Relaxed structures: I-42d CuInSe2(110) on I-42d CuGaSe2(110)

1 cell of CuInSe2(110) on 1 of CuGaSe2(110), with [1-11] along [1-11]; the film is strained by −3.3% and −4.9% in the plane and +4.4% along its normal. The learned potential PET-MAD placed the film on the substrate, for up to three pairs of terminations. DFT then relaxed up to 6 Å on each side of the interface, with the rest of the substrate held and the rest of the film rigid, and the same atoms of each slab alone.

The interface (23 Cu, 12 Ga, 11 In and 46 Se atoms), relaxed in r2SCAN+rVV10:
92
Lattice="6.7912 0 0 -2.1829 6.4309 0 0 0 60.48" pbc="T T F"
Se 3.39 2.473 7.343
Se -1.146 5.7 7.685
Ga 3.076 0.388 8.264
Cu 5.298 3.41 8.289
Cu 2.5 3.028 9.485
Ga 6.724 0.004 9.683
Se 0.098 2.423 9.698
Se 2.306 5.522 9.693
Se 3.437 2.401 11.629
Cu 1.205 6.423 11.639
Ga -1.067 3.226 11.653
Se -1.071 5.647 11.673
Cu 0 0 13.632
Se 0.021 2.399 13.647
Ga 2.304 3.215 13.632
Se 2.343 5.639 13.617
Ga 3.396 0 15.61
Se 3.435 2.424 15.625
Cu -1.091 3.215 15.61
Se -1.07 5.615 15.594
Ga 0 0 17.588
Se 0.039 2.424 17.572
Cu 2.304 3.215 17.588
Se 2.326 5.615 17.603
Cu 3.396 0 19.566
Se 3.417 2.399 19.55
Ga -1.091 3.215 19.566
Se -1.052 5.639 19.581
Cu 0 0 21.543
Ga 2.304 3.215 21.543
Se 2.343 5.639 21.528
Se 0.021 2.399 21.559
Ga 3.396 0 23.521
Se 3.435 2.424 23.537
Cu -1.091 3.215 23.521
Se -1.07 5.615 23.506
Ga -0.001 0.01 25.486
Se 0.036 2.429 25.49
Cu 2.306 3.196 25.509
Se 2.336 5.604 25.495
Cu 3.392 0.021 27.416
Se 3.422 2.409 27.484
Ga -1.087 3.229 27.483
Se -1.04 5.648 27.468
Cu -0.001 0.043 29.386
Se 2.364 5.655 29.351
Se 0.025 2.427 29.486
Ga 2.308 3.255 29.465
Cu -1.099 3.237 31.424
Se -1.212 5.616 31.398
In 3.395 0.026 31.522
Se 3.393 2.609 31.534
Se -0.006 2.607 33.467
Cu 2.284 3.252 33.55
In 0.002 0.041 33.64
Se 2.184 5.625 33.771
Se 3.258 2.438 35.59
In -1.093 3.255 35.734
Cu 3.384 0.076 35.752
Se -1.068 5.826 35.887
Se 2.321 5.832 37.739
Cu -0.011 0.059 37.869
In 2.307 3.26 37.867
Se -0.125 2.424 37.999
Se -1.215 5.638 39.874
In 3.399 0.046 40.004
Cu -1.105 3.273 40.007
Se 3.41 2.618 40.132
Se 0.017 2.616 42.01
In 0.002 0.045 42.139
Cu 2.293 3.274 42.141
Se 2.179 5.639 42.27
Se 3.272 2.422 44.145
Cu 3.382 0.057 44.279
In -1.088 3.262 44.275
Se -1.077 5.833 44.403
Se 2.321 5.832 46.281
Cu -0.011 0.059 46.412
In 2.307 3.26 46.41
Se -0.125 2.424 46.541
Se -1.24 5.654 48.418
In 3.385 0.018 48.527
Cu 5.653 3.278 48.515
Se 3.38 2.594 48.713
Se 0.081 2.697 50.487
In -0.014 0.151 50.665
Se 2.213 5.564 50.736
Cu 2.474 3.114 50.934
Cu 2.994 0.361 52.122
In 5.139 3.445 52.222
Se -1.213 5.86 52.941
Se 3.069 2.434 53.137

The strained slab of I-42d CuInSe2(110) alone (11 Cu, 11 In and 22 Se atoms), relaxed in r2SCAN+rVV10:
44
Lattice="6.7912 0 0 -2.1829 6.4309 0 0 0 35.84" pbc="T T F"
Se 3.35 2.804 6.911
Se -1.274 5.748 7.121
In 3.057 0.519 7.826
Cu 5.28 3.54 7.937
Cu 2.501 3.151 9.104
Se 0.097 2.609 9.33
In 6.695 0.023 9.396
Se 2.123 5.541 9.573
Se 3.278 2.461 11.34
Cu 3.373 0.086 11.543
In -1.074 3.286 11.536
Se -1.096 5.854 11.647
Se 2.321 5.832 13.52
Cu -0.011 0.059 13.65
In 2.307 3.26 13.648
Se -0.125 2.424 13.779
Se -1.215 5.638 15.655
In 3.399 0.046 15.785
Cu -1.105 3.273 15.788
Se 3.41 2.618 15.913
Se 0.017 2.616 17.791
In 0.002 0.045 17.919
Cu 2.293 3.274 17.921
Se 2.179 5.639 18.05
Se 3.272 2.422 19.926
Cu 3.382 0.057 20.059
In -1.088 3.262 20.056
Se -1.077 5.833 20.184
Se 2.321 5.832 22.062
Cu -0.011 0.059 22.192
In 2.307 3.26 22.19
Se -0.125 2.424 22.322
Se -1.24 5.654 24.198
In 3.385 0.018 24.308
Cu 5.653 3.278 24.296
Se 3.38 2.594 24.494
Se 0.081 2.697 26.267
In -0.014 0.151 26.445
Se 2.213 5.564 26.516
Cu 2.474 3.114 26.715
Cu 2.994 0.361 27.903
In 5.139 3.445 28.003
Se -1.213 5.86 28.722
Se 3.069 2.434 28.917
